Relaxed structures: GeSb6S10

Hydrostatic pressure was applied to GeSb6S10. The atoms and the lattice relaxed at each pressure.

GeSb6S10 (R-3m), at 0.5 GPa, relaxed in r2SCAN+rVV10 (VASP):
{"group": "R-3m", "cell": {"a": 3.869, "c": 92.168}, "sites": [["Ge", "3a", 0, 0, 0], ["S", "6c", 0, 0, 0.0517], ["S", "6c", 0, 0, 0.1167], ["S", "6c", 0, 0, 0.1815], ["S", "6c", 0, 0, 0.3498], ["S", "6c", 0, 0, 0.4148], ["Sb", "6c", 0, 0, 0.2362], ["Sb", "6c", 0, 0, 0.2971], ["Sb", "6c", 0, 0, 0.4696]]}

GeSb6S10 (R-3m), at 0.5 GPa, relaxed in rev-vdW-DF2 (VASP):
{"group": "R-3m", "cell": {"a": 3.889, "c": 91.31}, "sites": [["Ge", "3a", 0, 0, 0], ["S", "6c", 0, 0, 0.0526], ["S", "6c", 0, 0, 0.1168], ["S", "6c", 0, 0, 0.1808], ["S", "6c", 0, 0, 0.3501], ["S", "6c", 0, 0, 0.4143], ["Sb", "6c", 0, 0, 0.2364], ["Sb", "6c", 0, 0, 0.2966], ["Sb", "6c", 0, 0, 0.4699]]}

GeSb6S10 (R-3m), at 1 GPa, relaxed in r2SCAN+rVV10 (VASP):
{"group": "R-3m", "cell": {"a": 3.86, "c": 91.507}, "sites": [["Ge", "3a", 0, 0, 0], ["S", "6c", 0, 0, 0.052], ["S", "6c", 0, 0, 0.1167], ["S", "6c", 0, 0, 0.1813], ["S", "6c", 0, 0, 0.3498], ["S", "6c", 0, 0, 0.4146], ["Sb", "6c", 0, 0, 0.2363], ["Sb", "6c", 0, 0, 0.2969], ["Sb", "6c", 0, 0, 0.4697]]}

GeSb6S10 (R-3m), at 1 GPa, relaxed in rev-vdW-DF2 (VASP):
{"group": "R-3m", "cell": {"a": 3.881, "c": 90.629}, "sites": [["Ge", "3a", 0, 0, 0], ["S", "6c", 0, 0, 0.0529], ["S", "6c", 0, 0, 0.1168], ["S", "6c", 0, 0, 0.1805], ["S", "6c", 0, 0, 0.3501], ["S", "6c", 0, 0, 0.4141], ["Sb", "6c", 0, 0, 0.2365], ["Sb", "6c", 0, 0, 0.2964], ["Sb", "6c", 0, 0, 0.47]]}

GeSb6S10 (R-3m), at 1.5 GPa, relaxed in r2SCAN+rVV10 (VASP):
{"group": "R-3m", "cell": {"a": 3.852, "c": 90.914}, "sites": [["Ge", "3a", 0, 0, 0], ["S", "6c", 0, 0, 0.0522], ["S", "6c", 0, 0, 0.1167], ["S", "6c", 0, 0, 0.181], ["S", "6c", 0, 0, 0.3499], ["S", "6c", 0, 0, 0.4144], ["Sb", "6c", 0, 0, 0.2364], ["Sb", "6c", 0, 0, 0.2968], ["Sb", "6c", 0, 0, 0.4698]]}

GeSb6S10 (R-3m), at 1.5 GPa, relaxed in rev-vdW-DF2 (VASP):
{"group": "R-3m", "cell": {"a": 3.873, "c": 90.046}, "sites": [["Ge", "3a", 0, 0, 0], ["S", "6c", 0, 0, 0.0531], ["S", "6c", 0, 0, 0.1168], ["S", "6c", 0, 0, 0.1803], ["S", "6c", 0, 0, 0.3502], ["S", "6c", 0, 0, 0.4139], ["Sb", "6c", 0, 0, 0.2365], ["Sb", "6c", 0, 0, 0.2963], ["Sb", "6c", 0, 0, 0.4702]]}
